Relaxed point defects in CaMg2Cl6 (P-31m)

Each is one defect in a periodic cell, named by the atoms that it adds and removes. Nearby atoms may have rearranged, and its site needn't be the most stable one. Unless it was free, the lattice is the bulk crystal's, which may come from another functional.

One Cl vacancy (Ca8Cl47Mg16, net moment 1 μB), relaxed in r2SCAN:
71
Lattice="0 0 11.9963 6.3959 11.078 0 -12.7918 0 0" pbc="T T T"
Ca -9.571 5.523 0.015
Ca -3.175 5.555 0.015
Ca -12.684 0 0.055
Cl -4.111 0 1.604
Cl -7.507 1.932 1.584
Cl -1.1 1.942 1.595
Cl -10.706 3.516 1.567
Cl -4.306 3.586 1.6
Cl -7.304 5.542 1.591
Cl -0.908 5.536 1.591
Cl 2.09 7.492 1.6
Cl -4.31 7.562 1.567
Cl -7.496 9.136 1.595
Cl -1.111 9.146 1.584
Mg -9.586 1.744 2.967
Mg -3.175 1.847 3.006
Mg -6.391 3.687 3.002
Mg 0.034 3.683 2.995
Mg -6.362 7.395 2.995
Mg 0.005 7.391 3.002
Mg 3.221 9.231 3.006
Mg -3.19 9.334 2.967
Cl -2.242 0 4.416
Cl -11.648 1.921 4.385
Cl -5.243 1.964 4.409
Cl -8.468 3.563 4.375
Cl -2.037 3.583 4.401
Cl -5.428 5.547 4.393
Cl 0.968 5.531 4.393
Cl -8.433 7.495 4.401
Cl -2.072 7.515 4.375
Cl 1.153 9.114 4.409
Cl -5.253 9.157 4.385
Cl -8.607 0 4.456
Ca -12.769 0 6.014
Ca -6.335 0 6.017
Ca -9.56 5.527 5.99
Ca -3.164 5.551 5.99
Cl -10.502 0 7.609
Cl -4.083 0 7.621
Cl -7.487 1.945 7.611
Cl -1.093 1.964 7.604
Cl -10.691 3.577 7.597
Cl -4.281 3.583 7.6
Cl -7.299 5.532 7.59
Cl -0.903 5.546 7.59
Cl -4.295 7.501 7.597
Cl 2.115 7.495 7.6
Cl -7.489 9.114 7.604
Cl -1.091 9.133 7.611
Mg -9.56 1.846 9.008
Mg -3.146 1.846 9.026
Mg -6.353 3.69 8.997
Mg 0.031 3.7 9.003
Mg -6.365 7.378 9.003
Mg 0.042 7.388 8.997
Mg -3.164 9.232 9.008
Mg 3.25 9.232 9.026
Cl -2.177 0 10.43
Cl -11.63 1.953 10.413
Cl -5.223 1.959 10.412
Cl -8.427 3.583 10.405
Cl -2.031 3.597 10.416
Cl -5.421 5.539 10.404
Cl 0.975 5.539 10.404
Cl -8.427 7.481 10.416
Cl -2.031 7.495 10.405
Cl -5.234 9.125 10.413
Cl 1.173 9.119 10.412
Cl -8.66 0 10.454
Ca -6.354 0 11.992
